Relaxed structures from a DFT study of these cases:
- bulk wurtzite AlN; stress-free
- bulk fluorite-type NiSi2; stress-free
- a shorted capacitor of wurtzite AlN (0001) between NiSi2(110) electrodes; 8 cation planes thick, fluorite-type NiSi2 strained to fit the film, abrupt single-domain model

They can include metastable forms, forms that only their symmetry keeps from distorting, and reference structures, such as a clean host or a free molecule. Many lattices were held, and may come from another functional. Learned potentials proposed many of the starting structures, and made any amorphous part.

A periodic stack of film and electrode (80 Al, 80 N, 20 Ni and 40 Si atoms), relaxed in r2SCAN+rVV10 with its third lattice vector free:
220
Lattice="0 5.3705 0 -15.5034 0 0 -4.6895 0.1563 29.8659" pbc="T T T"
Al -1.381 2.672 -0.001
Al -10.638 2.715 0.072
Al -7.625 2.715 0.073
Al -15.386 5.344 0.058
Al -2.882 5.344 0.055
N -13.766 2.693 1.811
N -4.498 2.692 1.813
N -12.235 0.023 1.868
N -9.131 0.034 1.853
N -6.029 0.022 1.868
N -10.687 2.691 1.936
N -7.575 2.691 1.936
N -1.381 2.707 1.895
N -15.33 5.361 1.929
N -2.936 5.36 1.927
Al -13.781 0.915 2.47
Al -10.68 0.901 2.493
Al -7.583 0.901 2.495
Al -4.484 0.914 2.473
Al -1.382 0.903 2.482
Al -15.32 3.572 2.483
Al -12.243 3.596 2.474
Al -9.131 3.61 2.48
Al -6.02 3.597 2.476
Al -2.945 3.571 2.483
N -13.779 0.914 4.363
N -10.68 0.901 4.379
N -7.581 0.901 4.38
N -4.485 0.913 4.365
N -1.381 0.903 4.373
N -15.326 3.579 4.372
N -12.24 3.596 4.365
N -9.13 3.601 4.373
N -6.022 3.596 4.368
N -2.94 3.579 4.372
Al -13.78 2.695 4.978
Al -10.682 2.7 4.961
Al -7.579 2.7 4.964
Al -4.484 2.694 4.982
Al -1.382 2.691 4.966
Al -15.33 5.379 4.957
Al -12.235 5.383 4.97
Al -9.131 5.382 4.984
Al -6.028 5.382 4.975
Al -2.935 5.377 4.959
N -13.781 2.696 6.864
N -10.681 2.697 6.855
N -7.58 2.696 6.859
N -4.484 2.692 6.869
N -1.383 2.696 6.858
N -15.333 5.381 6.852
N -12.233 5.382 6.86
N -9.131 5.381 6.871
N -6.031 5.378 6.866
N -2.935 5.378 6.855
Al -13.784 0.904 7.458
Al -10.682 0.908 7.46
Al -7.579 0.907 7.465
Al -4.481 0.902 7.466
Al -1.383 0.904 7.451
Al -15.336 3.591 7.454
Al -12.23 3.591 7.459
Al -9.13 3.589 7.463
Al -6.033 3.589 7.469
Al -2.933 3.589 7.462
N -16.888 0.903 9.344
N -13.784 0.905 9.348
N -15.336 3.59 9.345
N -12.229 3.591 9.349
N -10.68 0.906 9.351
N -7.579 0.902 9.356
N -4.482 0.9 9.355
N -9.129 3.587 9.355
N -6.032 3.586 9.36
N -2.934 3.587 9.354
Al -16.885 2.692 9.946
Al -13.783 2.698 9.94
Al -15.337 5.381 9.942
Al -12.231 5.383 9.944
Al -10.68 2.695 9.952
Al -7.581 2.689 9.96
Al -4.482 2.688 9.959
Al -9.13 5.378 9.952
Al -6.031 5.376 9.959
Al -2.933 5.377 9.952
N -16.885 2.693 11.837
N -13.783 2.704 11.829
N -10.682 2.696 11.841
N -15.336 5.385 11.83
N -12.231 5.387 11.832
N -9.13 5.377 11.843
N -6.032 5.37 11.849
N -2.934 5.375 11.842
N -7.582 2.683 11.852
N -4.483 2.681 11.851
Al -16.888 0.902 12.434
Al -13.784 0.913 12.418
Al -10.679 0.905 12.436
Al -15.336 3.596 12.426
Al -12.232 3.598 12.428
Al -9.129 3.587 12.442
Al -2.935 3.585 12.44
Al -7.58 0.892 12.457
Al -4.485 0.89 12.458
Al -6.032 3.581 12.45
N -16.888 0.904 14.322
N -13.785 0.928 14.301
N -10.683 0.909 14.325
N -15.337 3.608 14.314
N -12.231 3.611 14.318
N -9.129 3.585 14.33
N -6.033 3.571 14.336
N -2.937 3.582 14.326
N -7.581 0.878 14.356
N -4.486 0.876 14.357
Al -16.885 2.698 14.904
Al -13.785 2.715 14.896
Al -10.684 2.702 14.909
Al -7.581 2.678 14.934
Al -4.484 2.677 14.933
Al -15.325 5.404 14.91
Al -12.246 5.407 14.911
Al -9.148 5.369 14.945
Al -2.92 5.364 14.945
Al -6.035 5.343 14.977
N -16.865 2.709 16.785
N -10.702 2.717 16.796
N -7.592 2.656 16.81
N -4.476 2.652 16.808
N -13.782 2.76 16.782
N -15.303 5.435 16.798
N -12.267 5.441 16.8
N -2.89 5.351 16.849
N -6.039 5.312 16.897
N -9.183 5.361 16.85
Al -16.869 0.937 17.438
Al -10.709 0.945 17.445
Al -7.604 0.868 17.436
Al -4.468 0.862 17.431
Al -15.335 3.649 17.368
Al -9.133 3.56 17.446
Al -12.237 3.658 17.372
Al -13.789 1.003 17.468
Al -6.032 3.496 17.533
Al -2.929 3.547 17.453
Si -15.84 1.073 19.811
Si -11.835 1.075 19.819
Ni -17.758 2.449 19.818
Ni -9.901 2.429 19.823
Si -15.759 3.711 19.838
Si -8.002 3.793 19.821
Si -4.136 3.826 19.805
Si -7.949 1.16 19.881
Si -4.193 1.16 19.878
Ni -13.833 2.248 19.87
Ni -6.063 2.58 19.941
Si -11.899 3.701 19.858
Si -17.684 1.092 21.637
Si -9.948 1.074 21.644
Si -13.841 3.719 21.624
Si -17.738 3.787 21.641
Si -9.936 3.786 21.639
Si -6.061 1.128 21.682
Ni -15.759 5.089 21.744
Ni -11.903 5.1 21.748
Si -13.827 1.066 21.783
Si -6.068 3.808 21.815
Ni -8.002 5.132 21.771
Ni -4.134 5.151 21.775
Ni -17.691 2.437 23.493
Ni -9.962 2.434 23.485
Si -15.745 1.124 23.607
Si -11.924 1.12 23.632
Ni -13.831 2.478 23.637
Si -7.983 3.744 23.637
Si -4.152 3.74 23.614
Si -7.99 1.044 23.678
Si -4.15 1.049 23.677
Ni -6.071 2.391 23.669
Si -15.743 3.827 23.661
Si -11.923 3.834 23.67
Si -17.777 0.969 25.325
Si -9.884 0.952 25.299
Si -17.623 3.92 25.305
Si -10.028 3.934 25.278
Si -6.066 0.901 25.39
Si -13.841 3.953 25.396
Ni -7.9 4.939 25.722
Ni -4.226 4.928 25.681
Ni -15.677 5.305 25.682
Ni -12.009 5.29 25.733
Si -13.831 1.41 25.795
Si -6.071 3.441 25.805
Ni -9.917 2.461 26.844
Ni -17.727 2.461 26.881
Si -15.674 1.453 27.444
Si -11.979 1.456 27.446
Si -19.248 1.041 27.474
Si -8.416 1.043 27.474
Ni -6.075 1.632 27.482
Ni -13.818 3.17 27.47
Si -19.769 3.416 27.457
Si -7.87 3.411 27.457
Si -16.141 3.82 27.473
Si -11.484 3.813 27.476
N -9.081 0.98 29.248
N -15.405 1.096 29.233
N -12.24 1.097 29.234
N -20.014 3.737 29.248
N -7.633 3.734 29.247
N -18.568 0.979 29.25
N -16.796 3.813 29.257
N -10.843 3.811 29.256
N -6.072 1.055 29.415
N -13.821 3.742 29.399
Al -18.411 2.841 29.744
Al -9.233 2.839 29.749
Al -16.953 0.188 29.846
Al -13.823 0.167 29.798
Al -10.693 0.187 29.846
